Relaxed crystal structures

TbDyC4 (C2/m), relaxed in r2SCAN:
{"group": "C2/m", "cell": {"a": 7.212, "b": 3.671, "c": 7.21, "beta": 118.81}, "sites": [["Tb", "2a", 0, 0, 0], ["Dy", "2d", 0, 0.5, 0.5], ["C", "4i", 0.1974, 0, 0.8002], ["C", "4i", 0.3016, 0, 0.6961]]}

La3DyC8 (P4/mmm), relaxed in r2SCAN:
{"group": "P4/mmm", "cell": {"a": 3.89, "c": 12.964}, "sites": [["La", "1a", 0, 0, 0], ["La", "2h", 0.5, 0.5, 0.2512], ["Dy", "1b", 0, 0, 0.5], ["C", "2g", 0, 0, 0.2084], ["C", "2g", 0, 0, 0.308], ["C", "2h", 0.5, 0.5, 0.0496], ["C", "2h", 0.5, 0.5, 0.4505]]}
